Relaxed structures from a DFT study of these cases:
- a 2-atom Ir cluster on α-cristobalite SiO2(101) with 2.4 OSiMe3 and 2.4 OH per nm²
- a single Ir adatom on α-cristobalite SiO2(101) with 2.4 OSiMe3 and 2.4 OH per nm²
- a 3-atom Ir cluster on α-cristobalite SiO2(101) with 2.4 OSiMe3 and 2.4 OH per nm²
- a 4-atom Ir cluster on α-cristobalite SiO2(101) with 2.4 OSiMe3 and 2.4 OH per nm²
- a 5-atom Ir cluster on α-cristobalite SiO2(101) with 2.4 OSiMe3 and 2.4 OH per nm²
- a 6-atom Ir cluster on α-cristobalite SiO2(101) with 2.4 OSiMe3 and 2.4 OH per nm²

They can include metastable forms and reference structures, such as a clean host or a free molecule. Learned potentials proposed many of the starting structures, and made any amorphous part.

A slab (C12H48Ir2O64Si36, net moment 4 μB), relaxed in r2SCAN+rVV10 with the first 40 atoms held:
162
Lattice="12.8567 0 0 -2.0524 12.6918 0 0 0 30.6" pbc="T T F"
H 7.08 2.814 2
H 3.353 5.987 2
H -0.375 9.16 2
H 8.755 12.333 2
H 1.73 0.184 2.474
H 10.859 3.357 2.474
H 7.132 6.53 2.474
H 3.405 9.703 2.474
O 5.86 1.102 3.332
O 2.133 4.275 3.332
O 11.262 7.448 3.332
O 7.535 10.621 3.332
Si 6.589 2.542 3.355
Si 2.862 5.715 3.355
Si -0.866 8.888 3.355
Si 8.264 12.061 3.355
Si 2.254 0.294 3.843
O 9.266 0.518 3.774
Si 11.383 3.467 3.843
O 5.539 3.691 3.774
Si 7.656 6.64 3.843
O 1.812 6.864 3.774
Si 3.929 9.813 3.843
O 10.942 10.037 3.774
O 0 2.816 3.898
O 9.129 5.989 3.898
O 5.402 9.162 3.898
O 1.675 12.335 3.898
Si 5.232 0.017 4.345
O 2.383 1.84 4.29
Si 1.505 3.19 4.345
O 11.512 5.013 4.29
Si 10.634 6.363 4.345
O 7.785 8.186 4.29
Si 6.907 9.536 4.345
O 4.058 11.358 4.29
O 7.806 2.577 4.414
O 4.078 5.75 4.414
O 0.351 8.923 4.414
O 9.48 12.096 4.414
Si 9.105 1.723 4.836
Si 5.377 4.893 4.846
Si 1.649 8.068 4.839
Si 10.779 11.231 4.85
O 10.413 2.672 4.868
O 6.682 5.846 4.866
O 2.956 9.017 4.866
O -0.78 12.197 4.87
O 5.249 0.627 5.843
O 1.522 3.813 5.846
O 10.675 7.008 5.826
O 6.941 10.169 5.837
O 8.906 1.127 6.318
O 5.184 4.297 6.332
O 1.433 7.469 6.317
O 10.601 10.594 6.324
O 9.629 5.096 7.25
O 5.859 8.264 7.247
Si 10.256 6.586 7.327
Si 6.499 9.745 7.332
O 2.084 11.454 7.312
Si 4.818 0.225 7.351
O 0.488 1.956 7.353
Si 1.144 3.438 7.37
O 3.647 6.909 7.649
O 11.105 0.607 7.714
O 7.394 3.782 7.711
Si 9.596 1.188 7.771
Si 5.886 4.352 7.788
Si 2.165 7.538 7.753
O -0.098 10.044 7.822
Si -1.599 10.63 7.803
O 3.742 1.29 7.911
O 9.142 7.603 7.9
O 5.394 10.769 7.915
O 0.038 4.441 7.988
Si 12.595 0.861 8.247
O 6.118 0.282 8.307
O 9.698 2.697 8.341
O 2.436 3.5 8.327
Si 8.878 4.09 8.272
O 11.545 6.653 8.292
Si 5.11 7.241 8.253
O 2.283 9.052 8.304
O 7.762 9.792 8.331
Si 1.396 10.412 8.35
O -1.497 12.178 8.284
O 5.96 5.87 8.351
O 8.728 0.267 8.753
O 5.027 3.441 8.795
O 1.294 6.651 8.772
O 10.331 9.787 8.812
Si 5.308 12.094 8.845
Si 3.658 2.583 8.876
Si -0.072 5.796 8.873
Si 8.985 8.889 8.879
O 12.6 1.319 9.849
O 8.888 4.678 9.781
O 5.036 7.833 9.761
H 4.629 8.694 9.899
O 1.446 10.973 9.856
H 8.403 5.486 9.971
H 12.309 2.197 10.123
H -0.105 8.549 10.334
H 0.694 11.401 10.307
O 3.402 2.148 10.397
O -0.286 5.459 10.432
O 8.697 8.382 10.366
O 5.127 11.698 10.389
H 7.721 2.114 10.631
H 11.093 8.19 10.817
H 6.01 1.787 10.92
H 3.955 5.156 11.047
C -0.729 8.184 11.154
C 7.01 1.699 11.35
Ir -1.37 12.632 11.336
H 9.858 0.245 11.362
H 0.996 3.775 11.445
H 2.261 7.019 11.388
H 6.33 9.869 11.377
H 6.975 6.05 11.523
H 5.345 4.193 11.552
Si -0.137 6.522 11.724
C 4.313 4.451 11.803
Si 5.393 12.624 11.757
Si 3.291 2.893 11.885
Si 8.107 8.205 11.906
H -0.645 8.93 11.956
H 8.634 5.743 12.084
H 5.661 8.414 12.109
C 6.499 9.111 12.141
H 7.055 2.332 12.241
C 1.49 3.199 12.229
C 7.768 6.396 12.193
C 1.639 6.733 12.24
C 7.204 12.589 12.207
H 0.986 2.225 12.331
H 7.574 11.605 12.494
H 2.074 5.848 12.698
H 3.26 11.885 12.72
H 4.323 4.974 12.762
H 10.655 5.706 12.816
H 9.682 9.878 12.83
Ir -0.513 11.328 12.899
H 9.446 0.578 13.042
H 1.692 7.549 12.967
H 3.441 0.789 13.144
C 11.705 5.792 13.1
C 9.367 8.865 13.105
H 6.492 9.607 13.114
C 4.298 11.881 13.061
H 5.005 1.626 13.178
C 3.927 1.767 13.213
H 1.355 3.725 13.177
H 7.387 6.265 13.21
H 10.262 8.246 13.156
H 4.581 10.844 13.248
H 12.063 4.79 13.347
H 11.76 6.4 14.006
H 4.347 12.424 14.007
H 8.931 8.909 14.106
H 3.673 2.189 14.191

A slab (C12H48Ir2O64Si36, net moment 4 μB), relaxed in r2SCAN+rVV10 with the first 40 atoms held:
162
Lattice="12.8567 0 0 -2.0524 12.6918 0 0 0 30.6" pbc="T T F"
H 7.08 2.814 2
H 3.353 5.987 2
H -0.375 9.16 2
H 8.755 12.333 2
H 1.73 0.184 2.474
H 10.859 3.357 2.474
H 7.132 6.53 2.474
H 3.405 9.703 2.474
O 5.86 1.102 3.332
O 2.133 4.275 3.332
O 11.262 7.448 3.332
O 7.535 10.621 3.332
Si 6.589 2.542 3.355
Si 2.862 5.715 3.355
Si -0.866 8.888 3.355
Si 8.264 12.061 3.355
Si 2.254 0.294 3.843
O 9.266 0.518 3.774
Si 11.383 3.467 3.843
O 5.539 3.691 3.774
Si 7.656 6.64 3.843
O 1.812 6.864 3.774
Si 3.929 9.813 3.843
O 10.942 10.037 3.774
O 0 2.816 3.898
O 9.129 5.989 3.898
O 5.402 9.162 3.898
O 1.675 12.335 3.898
Si 5.232 0.017 4.345
O 2.383 1.84 4.29
Si 1.505 3.19 4.345
O 11.512 5.013 4.29
Si 10.634 6.363 4.345
O 7.785 8.186 4.29
Si 6.907 9.536 4.345
O 4.058 11.358 4.29
O 7.806 2.577 4.414
O 4.078 5.75 4.414
O 0.351 8.923 4.414
O 9.48 12.096 4.414
Si 9.105 1.723 4.836
Si 5.377 4.893 4.847
Si 1.649 8.068 4.839
Si 10.779 11.231 4.849
O 10.413 2.671 4.868
O 6.682 5.846 4.866
O 2.956 9.017 4.866
O -0.78 12.197 4.869
O 5.248 0.626 5.843
O 1.525 3.814 5.845
O 10.675 7.008 5.826
O 6.938 10.169 5.837
O 8.904 1.127 6.317
O 5.187 4.298 6.334
O 1.435 7.47 6.318
O 10.601 10.593 6.324
O 9.621 5.099 7.246
Si 10.251 6.588 7.325
O 5.85 8.27 7.25
Si 6.494 9.749 7.333
O 2.081 11.459 7.319
Si 4.816 0.23 7.352
O 0.485 1.959 7.354
Si 1.141 3.441 7.368
O 11.104 0.606 7.709
O 7.391 3.781 7.722
O 3.643 6.91 7.661
Si 9.596 1.19 7.768
Si 5.885 4.355 7.791
Si 2.161 7.54 7.757
O -0.1 10.044 7.822
Si -1.6 10.63 7.803
O 3.741 1.298 7.906
O 9.137 7.607 7.896
O 5.392 10.775 7.918
O 0.034 4.447 7.976
Si 12.593 0.861 8.245
O 6.116 0.289 8.307
O 9.703 2.7 8.335
O 2.429 3.504 8.33
Si 8.879 4.091 8.273
O 11.537 6.654 8.294
Si 5.108 7.244 8.258
O 2.281 9.055 8.305
O 7.758 9.793 8.333
O -1.498 12.18 8.281
O 5.962 5.875 8.351
Si 1.392 10.414 8.353
O 8.727 0.273 8.753
O 5.019 3.45 8.799
O 1.285 6.657 8.775
O 10.328 9.788 8.812
Si 5.306 12.102 8.846
Si 3.653 2.587 8.876
Si -0.078 5.796 8.87
Si 8.982 8.89 8.878
O 12.593 1.317 9.847
O 8.902 4.679 9.781
O 5.043 7.835 9.768
H 4.628 8.692 9.909
O 1.438 10.973 9.861
H 8.406 5.479 9.979
H 12.305 2.195 10.123
H 0.681 11.391 10.313
O 3.396 2.145 10.395
O -0.293 5.444 10.425
O 8.697 8.382 10.365
H -0.124 8.533 10.36
O 5.125 11.714 10.392
H 7.699 2.138 10.615
H 11.07 8.17 10.825
H 5.996 1.794 10.93
H 3.929 5.147 11.062
C -0.755 8.16 11.171
H 9.86 0.301 11.32
C 7.002 1.718 11.345
H 6.341 9.89 11.34
Ir -1.396 12.616 11.335
H 0.977 3.757 11.447
H 6.912 6.075 11.429
H 2.23 7.003 11.437
H 5.32 4.195 11.579
Si -0.169 6.492 11.731
C 4.284 4.444 11.82
Si 5.407 12.649 11.752
Si 3.273 2.879 11.887
Si 8.082 8.195 11.894
H -0.678 8.898 11.981
H 8.531 5.717 12.079
C 7.679 6.394 12.144
H 5.647 8.483 12.14
C 6.505 9.155 12.128
H 7.053 2.353 12.233
C 1.468 3.172 12.225
C 7.226 12.631 12.173
H 0.968 2.194 12.311
C 1.598 6.702 12.276
H 7.613 11.65 12.446
H 2.031 5.811 12.726
H 4.28 4.965 12.78
H 10.609 5.644 12.763
H 3.296 11.893 12.751
H 9.695 9.798 12.873
Ir -0.554 11.3 12.896
H 9.474 0.616 13.01
H 1.639 7.507 13.017
H 3.444 0.759 13.116
C 11.65 5.735 13.075
H 7.239 6.267 13.137
C 9.346 8.789 13.122
H 6.533 9.686 13.081
C 4.338 11.909 13.08
H 4.992 1.625 13.183
C 3.911 1.745 13.207
H 1.325 3.683 13.18
H 10.22 8.141 13.172
H 12.012 4.733 13.313
H 4.637 10.88 13.284
H 11.678 6.328 13.992
H 4.39 12.471 14.015
H 8.896 8.825 14.118
H 3.638 2.146 14.188

A slab (C12H48Ir2O64Si36, net moment 4 μB), relaxed in r2SCAN+rVV10 with the first 40 atoms held:
162
Lattice="12.8567 0 0 -2.0524 12.6918 0 0 0 30.6" pbc="T T F"
H 7.08 2.814 2
H 3.353 5.987 2
H -0.375 9.16 2
H 8.755 12.333 2
H 1.73 0.184 2.474
H 10.859 3.357 2.474
H 7.132 6.53 2.474
H 3.405 9.703 2.474
O 5.86 1.102 3.332
O 2.133 4.275 3.332
O 11.262 7.448 3.332
O 7.535 10.621 3.332
Si 6.589 2.542 3.355
Si 2.862 5.715 3.355
Si -0.866 8.888 3.355
Si 8.264 12.061 3.355
Si 2.254 0.294 3.843
O 9.266 0.518 3.774
Si 11.383 3.467 3.843
O 5.539 3.691 3.774
Si 7.656 6.64 3.843
O 1.812 6.864 3.774
Si 3.929 9.813 3.843
O 10.942 10.037 3.774
O 0 2.816 3.898
O 9.129 5.989 3.898
O 5.402 9.162 3.898
O 1.675 12.335 3.898
Si 5.232 0.017 4.345
O 2.383 1.84 4.29
Si 1.505 3.19 4.345
O 11.512 5.013 4.29
Si 10.634 6.363 4.345
O 7.785 8.186 4.29
Si 6.907 9.536 4.345
O 4.058 11.358 4.29
O 7.806 2.577 4.414
O 4.078 5.75 4.414
O 0.351 8.923 4.414
O 9.48 12.096 4.414
Si 9.102 1.724 4.832
Si 5.377 4.892 4.849
Si 1.647 8.067 4.841
Si 10.78 11.234 4.849
O 10.412 2.669 4.867
O 6.682 5.846 4.865
O 2.956 9.013 4.866
O -0.778 12.197 4.867
O 5.259 0.628 5.838
O 1.553 3.825 5.834
O 10.681 6.99 5.835
O 6.933 10.146 5.852
O 8.866 1.13 6.307
O 5.193 4.305 6.342
O 1.408 7.474 6.319
O 10.599 10.616 6.329
O 9.522 5.12 7.232
Si 4.784 0.255 7.339
O 0.389 1.985 7.26
Si 1.084 3.446 7.328
Si 10.187 6.592 7.318
O 5.747 8.3 7.261
Si 6.444 9.757 7.345
O 2.057 11.48 7.309
O 11.048 0.584 7.682
O 3.562 6.899 7.721
Si 9.558 1.201 7.756
O 3.709 1.352 7.83
O 7.328 3.784 7.843
Si 5.826 4.379 7.828
Si 2.09 7.558 7.778
O 9.083 7.647 7.834
Si -1.63 10.681 7.821
O -0.019 4.502 7.854
O -0.135 10.083 7.866
O 5.364 10.822 7.903
Si 12.527 0.911 8.213
O 6.058 0.317 8.328
O 9.693 2.72 8.297
Si 8.848 4.099 8.293
Si 5.033 7.267 8.281
O 2.23 9.074 8.312
O -1.539 12.24 8.281
O 2.314 3.483 8.364
O 5.907 5.91 8.363
O 11.427 6.636 8.355
O 7.675 9.766 8.393
Si 1.368 10.456 8.362
O 8.669 0.326 8.757
O 4.906 3.512 8.822
Si -0.147 5.779 8.836
O 1.172 6.71 8.798
O 10.277 9.812 8.789
Si 5.261 12.137 8.846
Si 3.576 2.588 8.861
Si 8.95 8.892 8.866
O 12.493 1.485 9.766
O 8.968 4.68 9.801
O 4.977 7.87 9.789
O 1.435 11.112 9.827
H 4.496 8.694 9.922
H 12.158 2.37 9.956
H 8.385 5.399 10.065
O 3.333 2.064 10.35
O -0.327 5.274 10.357
O 8.774 8.327 10.358
H 0.665 11.025 10.445
O 5.102 11.754 10.398
H 7.491 2.225 10.562
H 6.628 6.153 10.856
H -0.135 8.333 10.854
H 5.864 1.722 11.02
H 10.987 7.898 11.034
H 6.263 9.761 11.094
Ir -1.823 12.476 11.246
C 6.903 1.742 11.348
H 7.893 12.051 11.348
H 3.833 4.909 11.442
H 9.771 1.103 11.473
H 0.867 3.453 11.498
C -0.882 7.843 11.495
Si 7.556 0.033 11.703
H 2.063 6.711 11.712
Ir -1.173 10.394 11.726
Si -0.309 6.087 11.806
C 7.181 6.372 11.773
Si 7.955 8.072 11.782
C 9.418 0.152 11.883
Si 3.158 2.561 11.921
H 5.212 3.918 11.895
H 7.899 5.573 11.973
C 6.678 9.386 12.026
C 4.164 4.12 12.121
H 6.973 2.376 12.237
H 0.852 1.848 12.277
C 1.347 2.834 12.256
H 10.401 5.104 12.487
C 1.409 6.288 12.481
H -0.898 8.314 12.497
H 6.443 6.331 12.579
H 5.853 9.004 12.631
H 7.123 10.229 12.558
H 3.288 0.258 12.734
H 1.862 5.369 12.84
H 9.733 0.104 12.928
C 11.4 5.153 12.926
H 3.662 11.696 12.983
H 4.808 1.105 13.076
C 3.726 1.209 13.052
H 11.753 4.127 13.055
H 4.109 4.513 13.14
H 1.187 3.287 13.237
C 9.128 8.172 13.222
H 9.668 9.127 13.222
C 4.695 11.973 13.2
H 1.383 6.999 13.312
H 9.854 7.362 13.255
H 5.221 11.08 13.536
H 11.324 5.607 13.916
H 4.685 12.684 14.031
H 3.382 1.406 14.071
H 8.539 8.124 14.144

A slab (C12H48Ir2O64Si36, net moment 4 μB), relaxed in r2SCAN+rVV10 with the first 40 atoms held:
162
Lattice="12.8567 0 0 -2.0524 12.6918 0 0 0 30.6" pbc="T T F"
H 7.08 2.814 2
H 3.353 5.987 2
H -0.375 9.16 2
H 8.755 12.333 2
H 1.73 0.184 2.474
H 10.859 3.357 2.474
H 7.132 6.53 2.474
H 3.405 9.703 2.474
O 5.86 1.102 3.332
O 2.133 4.275 3.332
O 11.262 7.448 3.332
O 7.535 10.621 3.332
Si 6.589 2.542 3.355
Si 2.862 5.715 3.355
Si -0.866 8.888 3.355
Si 8.264 12.061 3.355
Si 2.254 0.294 3.843
O 9.266 0.518 3.774
Si 11.383 3.467 3.843
O 5.539 3.691 3.774
Si 7.656 6.64 3.843
O 1.812 6.864 3.774
Si 3.929 9.813 3.843
O 10.942 10.037 3.774
O 0 2.816 3.898
O 9.129 5.989 3.898
O 5.402 9.162 3.898
O 1.675 12.335 3.898
Si 5.232 0.017 4.345
O 2.383 1.84 4.29
Si 1.505 3.19 4.345
O 11.512 5.013 4.29
Si 10.634 6.363 4.345
O 7.785 8.186 4.29
Si 6.907 9.536 4.345
O 4.058 11.358 4.29
O 7.806 2.577 4.414
O 4.078 5.75 4.414
O 0.351 8.923 4.414
O 9.48 12.096 4.414
Si 9.103 1.724 4.831
Si 5.377 4.892 4.849
Si 1.647 8.067 4.841
O 10.412 2.669 4.867
O 6.681 5.846 4.864
O 2.956 9.014 4.865
Si 10.779 11.233 4.851
O -0.778 12.196 4.866
O 5.259 0.627 5.839
O 1.55 3.821 5.836
O 10.68 6.992 5.834
O 6.933 10.148 5.851
O 8.862 1.13 6.305
O 5.192 4.304 6.341
O 1.416 7.473 6.32
O 10.598 10.618 6.331
O 9.519 5.113 7.213
Si 4.785 0.252 7.34
O 0.395 1.976 7.264
Si 1.083 3.44 7.33
Si 10.181 6.586 7.313
O 5.74 8.3 7.252
Si 6.441 9.755 7.341
O 2.057 11.478 7.307
O 11.045 0.584 7.67
O 3.564 6.901 7.737
Si 9.556 1.201 7.751
O 3.713 1.352 7.832
O 7.329 3.78 7.837
Si 5.828 4.378 7.825
Si 2.09 7.559 7.782
O 9.076 7.636 7.834
Si -1.635 10.674 7.825
O -0.023 4.492 7.86
O -0.137 10.085 7.862
O 5.364 10.822 7.902
Si 12.521 0.905 8.213
O 6.059 0.314 8.33
O 9.691 2.719 8.293
Si 8.848 4.098 8.284
Si 5.039 7.268 8.283
O 2.222 9.075 8.316
O -1.552 12.23 8.295
O 2.314 3.479 8.365
O 5.91 5.909 8.357
O 11.42 6.626 8.35
O 7.671 9.759 8.388
Si 1.365 10.46 8.365
O 8.669 0.325 8.753
O 4.907 3.514 8.819
Si -0.151 5.776 8.833
O 1.167 6.706 8.794
O 10.273 9.796 8.788
Si 5.263 12.135 8.848
Si 3.579 2.588 8.861
Si 8.942 8.882 8.865
O 12.475 1.484 9.762
O 8.973 4.691 9.788
O 5.005 7.87 9.791
O 1.426 11.126 9.824
H 12.182 2.385 9.945
H 4.578 8.722 9.928
H 8.407 5.428 10.035
O 3.337 2.07 10.353
O -0.332 5.278 10.357
O 8.753 8.315 10.355
O 5.108 11.745 10.398
H 0.661 11.007 10.452
H 7.497 2.211 10.608
H -0.146 8.337 10.827
H 6.631 6.102 10.914
H 5.851 1.713 11
H 10.975 7.898 11.02
H 6.386 9.867 11.096
H 9.784 0.802 11.228
Ir -1.809 12.467 11.25
C 6.878 1.725 11.367
H 3.819 4.928 11.412
H 0.855 3.469 11.478
C -0.892 7.85 11.475
Si 7.509 0.008 11.729
H 2.053 6.739 11.723
Ir -1.147 10.38 11.698
Si -0.317 6.096 11.802
C 7.221 6.331 11.805
Si 7.942 8.052 11.783
Si 3.151 2.583 11.917
H 5.199 3.941 11.874
H 7.838 11.89 11.938
C 9.353 0.146 11.989
H 7.962 5.545 11.97
C 6.603 9.314 12.008
C 4.152 4.147 12.1
H 0.85 1.856 12.242
C 1.335 2.847 12.234
H 6.916 2.351 12.264
H 5.676 8.842 12.338
H 10.383 5.137 12.486
C 1.398 6.302 12.481
H -0.905 8.326 12.477
H 6.522 6.277 12.645
H 3.269 0.295 12.771
H 1.854 5.379 12.829
H 6.905 10.034 12.769
C 11.383 5.176 12.923
H 3.551 11.689 12.919
H 9.561 0.593 12.966
H 4.794 1.139 13.1
C 3.712 1.249 13.072
H 11.724 4.147 13.056
H 4.1 4.552 13.114
H 1.162 3.288 13.219
C 9.121 8.223 13.212
H 9.638 9.189 13.182
C 4.587 11.92 13.176
H 1.365 6.999 13.324
H 9.868 7.432 13.258
H 5.069 10.993 13.484
H 11.313 5.635 13.912
H 4.577 12.592 14.037
H 3.369 1.466 14.088
H 8.541 8.183 14.14

A slab (C12H48Ir2O64Si36, net moment 4 μB), relaxed in r2SCAN+rVV10 with the first 40 atoms held:
162
Lattice="12.8567 0 0 -2.0524 12.6918 0 0 0 30.6" pbc="T T F"
H 7.08 2.814 2
H 3.353 5.987 2
H -0.375 9.16 2
H 8.755 12.333 2
H 1.73 0.184 2.474
H 10.859 3.357 2.474
H 7.132 6.53 2.474
H 3.405 9.703 2.474
O 5.86 1.102 3.332
O 2.133 4.275 3.332
O 11.262 7.448 3.332
O 7.535 10.621 3.332
Si 6.589 2.542 3.355
Si 2.862 5.715 3.355
Si -0.866 8.888 3.355
Si 8.264 12.061 3.355
Si 2.254 0.294 3.843
O 9.266 0.518 3.774
Si 11.383 3.467 3.843
O 5.539 3.691 3.774
Si 7.656 6.64 3.843
O 1.812 6.864 3.774
Si 3.929 9.813 3.843
O 10.942 10.037 3.774
O 0 2.816 3.898
O 9.129 5.989 3.898
O 5.402 9.162 3.898
O 1.675 12.335 3.898
Si 5.232 0.017 4.345
O 2.383 1.84 4.29
Si 1.505 3.19 4.345
O 11.512 5.013 4.29
Si 10.634 6.363 4.345
O 7.785 8.186 4.29
Si 6.907 9.536 4.345
O 4.058 11.358 4.29
O 7.806 2.577 4.414
O 4.078 5.75 4.414
O 0.351 8.923 4.414
O 9.48 12.096 4.414
Si 9.103 1.725 4.831
Si 1.648 8.064 4.839
O 10.413 2.67 4.867
Si 5.375 4.891 4.852
O 6.681 5.844 4.866
O 2.951 9.02 4.87
Si 10.777 11.236 4.853
O -0.771 12.187 4.867
O 5.299 0.649 5.828
O 1.56 3.812 5.84
O 10.694 6.988 5.834
O 6.901 10.132 5.861
O 8.862 1.137 6.305
O 5.169 4.298 6.34
O 1.422 7.454 6.314
O 10.581 10.655 6.349
O 0.418 1.934 7.242
O 9.478 5.135 7.21
O 2.038 11.495 7.228
Si 4.802 0.262 7.306
Si 1.077 3.408 7.327
Si 10.186 6.587 7.314
O 5.755 8.293 7.327
Si 6.442 9.755 7.373
O 11.047 0.596 7.671
Si 9.565 1.22 7.75
O 3.698 1.325 7.797
O 7.306 3.751 7.811
Si 5.812 4.364 7.824
O 3.567 6.904 7.776
Si 2.081 7.517 7.784
O 9.107 7.674 7.813
Si -1.672 10.726 7.848
O -0.028 4.462 7.85
O -0.159 10.143 7.86
O 5.37 10.824 7.952
Si 1.368 10.441 8.238
Si 12.509 0.943 8.27
O 9.684 2.743 8.291
Si 8.815 4.107 8.273
Si 5.041 7.258 8.35
O 2.186 9.063 8.277
O 6.021 0.277 8.354
O 2.305 3.453 8.376
O 5.91 5.887 8.362
O 11.418 6.591 8.357
O 7.703 9.791 8.382
O -1.579 12.247 8.392
O 8.654 0.356 8.743
Si 3.568 2.556 8.844
O 4.893 3.482 8.817
Si -0.159 5.731 8.849
O 1.158 6.671 8.788
O 10.285 9.827 8.833
Si 8.959 8.895 8.867
Si 5.268 12.149 8.878
O 12.434 1.583 9.754
O 8.889 4.711 9.776
O 1.517 11.043 9.786
H 12.077 2.469 9.867
O 5.029 7.818 9.858
H 8.324 5.457 10.002
H 1.284 11.963 9.979
H 4.326 8.381 10.242
O 3.346 1.917 10.303
O 8.756 8.296 10.336
O -0.331 5.207 10.357
H 7.491 2.349 10.454
O 5.123 11.867 10.454
H 0.07 8.171 10.843
H 11.158 8.018 10.883
H 5.912 1.836 11.037
H 6.553 6.269 11.062
H 6.166 9.705 11.13
H 7.994 12.249 11.144
H 9.866 1.301 11.228
C 6.97 1.889 11.297
Ir 2.569 9.857 11.337
H 3.522 4.797 11.391
C -0.782 7.813 11.434
H 0.76 3.201 11.589
Si 7.688 0.209 11.677
C 9.556 0.363 11.694
Si -0.506 6.013 11.816
Si 8 8.158 11.81
Si 3.09 2.403 11.883
H 4.995 3.971 11.898
C 7.189 6.481 11.924
H 0.813 1.483 11.972
C 6.782 9.529 12.01
H 7.08 2.566 12.15
C 3.923 4.057 12.088
H 10.062 5.116 12.083
H 7.905 5.668 12.068
C 1.262 2.451 12.201
H 1.899 6.314 12.267
H 7.305 10.453 12.259
H -0.79 8.406 12.351
H 3.566 0.098 12.677
H 9.944 0.355 12.716
C 10.977 5.1 12.675
H 11.278 4.053 12.782
C 1.049 5.916 12.828
H 6.527 6.475 12.796
H 6.096 9.302 12.834
C 3.836 1.111 12.992
H 4.922 1.168 13.026
Ir 3.381 8.597 12.961
H 3.787 4.453 13.097
H 9.795 9.283 13.086
H 1.292 4.914 13.174
H 9.97 7.53 13.22
C 9.247 8.342 13.178
H 3.988 11.858 13.214
H 1.065 2.675 13.252
C 5.008 12.238 13.297
H 10.764 5.484 13.674
H 0.923 6.559 13.705
H 5.63 11.419 13.659
H 3.466 1.238 14.013
H 7.075 0.337 14.053
H 8.712 8.364 14.132

A slab (C12H48Ir2O64Si36, net moment 4 μB), relaxed in r2SCAN+rVV10 with the first 40 atoms held:
162
Lattice="12.8567 0 0 -2.0524 12.6918 0 0 0 30.6" pbc="T T F"
H 7.08 2.814 2
H 3.353 5.987 2
H -0.375 9.16 2
H 8.755 12.333 2
H 1.73 0.184 2.474
H 10.859 3.357 2.474
H 7.132 6.53 2.474
H 3.405 9.703 2.474
O 5.86 1.102 3.332
O 2.133 4.275 3.332
O 11.262 7.448 3.332
O 7.535 10.621 3.332
Si 6.589 2.542 3.355
Si 2.862 5.715 3.355
Si -0.866 8.888 3.355
Si 8.264 12.061 3.355
Si 2.254 0.294 3.843
O 9.266 0.518 3.774
Si 11.383 3.467 3.843
O 5.539 3.691 3.774
Si 7.656 6.64 3.843
O 1.812 6.864 3.774
Si 3.929 9.813 3.843
O 10.942 10.037 3.774
O 0 2.816 3.898
O 9.129 5.989 3.898
O 5.402 9.162 3.898
O 1.675 12.335 3.898
Si 5.232 0.017 4.345
O 2.383 1.84 4.29
Si 1.505 3.19 4.345
O 11.512 5.013 4.29
Si 10.634 6.363 4.345
O 7.785 8.186 4.29
Si 6.907 9.536 4.345
O 4.058 11.358 4.29
O 7.806 2.577 4.414
O 4.078 5.75 4.414
O 0.351 8.923 4.414
O 9.48 12.096 4.414
Si 9.104 1.716 4.839
Si 5.376 4.893 4.847
Si 1.647 8.071 4.834
O 10.404 2.677 4.87
O 6.684 5.843 4.868
O 2.959 9.014 4.866
Si 10.777 11.235 4.855
O -0.774 12.19 4.865
O 5.289 0.642 5.835
O 10.685 7.006 5.826
O 6.976 10.16 5.835
O 1.485 3.792 5.859
O 8.898 1.083 6.306
O 5.179 4.307 6.338
O 1.403 7.496 6.314
O 10.584 10.634 6.342
O 5.863 8.264 7.239
O 2.043 11.461 7.208
Si 4.798 0.223 7.315
O 9.556 5.154 7.264
Si 10.237 6.627 7.325
Si 6.498 9.749 7.319
O 0.38 1.957 7.362
Si 1.063 3.418 7.384
O 3.616 6.957 7.621
Si 2.129 7.568 7.749
O 11.06 0.542 7.779
Si 9.57 1.142 7.772
O 3.71 1.288 7.844
O 7.338 3.812 7.795
Si 5.82 4.373 7.819
O -0.133 10.079 7.812
Si -1.624 10.704 7.826
O 5.376 10.793 7.822
O 9.131 7.67 7.856
O 0.001 4.474 8.005
O 9.672 2.693 8.244
Si 8.86 4.07 8.219
Si 5.07 7.277 8.247
O 6.038 0.235 8.35
O 2.366 3.468 8.34
O 11.495 6.663 8.325
O 2.234 9.082 8.321
Si 1.371 10.452 8.285
O -1.499 12.229 8.343
Si 12.532 0.898 8.371
O 5.885 5.887 8.387
O 7.721 9.81 8.369
O 8.637 0.301 8.774
Si 3.598 2.553 8.846
O 4.952 3.444 8.801
O 1.266 6.675 8.76
O 10.305 9.844 8.831
Si 5.264 12.057 8.828
Si -0.099 5.821 8.898
Si 8.977 8.925 8.876
O 4.962 7.902 9.736
O 8.975 4.588 9.795
O 1.438 11.088 9.777
O 12.519 1.416 9.892
H 4.599 8.787 9.852
H 1.032 11.949 9.925
H 8.606 5.435 10.076
O 3.377 2.011 10.341
H 11.847 2.023 10.268
O 8.72 8.349 10.346
H 0.1 8.682 10.296
O 5.099 11.51 10.328
O -0.296 5.583 10.478
H 7.636 1.831 10.937
H 11.325 8.39 10.881
H 5.886 1.528 10.979
H 2.482 6.878 11.122
C -0.479 8.355 11.161
Ir 10.077 3.425 11.331
H 4.151 4.889 11.288
H 1.046 3.807 11.364
C 6.823 1.382 11.52
H 6.249 9.597 11.55
Si 0.071 6.665 11.711
H 5.411 3.784 11.839
H 7.489 5.841 11.826
Si 5.159 12.277 11.813
H 7.614 12.476 11.762
Si 3.211 2.658 11.871
Si 8.257 8.191 11.93
H -0.313 9.095 11.949
C 4.382 4.104 12.012
C 1.904 6.715 12.034
H 5.806 7.947 11.967
H 0.82 2.222 12.079
C 1.437 3.126 12.119
H 9.25 5.873 12.107
C 6.505 8.752 12.189
C 8.302 6.372 12.336
H 2.935 11.385 12.389
H 6.776 1.934 12.462
H 2.263 5.803 12.508
C 6.878 12.187 12.519
H 9.542 10.188 12.616
H 2.119 7.546 12.712
H 3.044 0.42 12.89
H 7.15 11.212 12.918
C 3.919 11.37 12.861
Ir 11.015 2.341 13.011
H 4.331 4.552 13.009
C 9.425 9.17 12.997
H 4.223 10.326 12.961
H 4.668 1.068 13.133
C 3.612 1.328 13.106
H 1.293 3.586 13.101
H 10.415 8.718 13.051
H 10.984 6.179 13.208
H 6.362 9.055 13.229
H 9.014 0.23 13.327
C -0.787 6.121 13.266
H 8.129 6.22 13.406
H -0.536 5.085 13.507
H 3.827 11.791 13.864
H 9.031 9.239 14.014
H 3.322 1.662 14.106
H -0.46 6.755 14.096
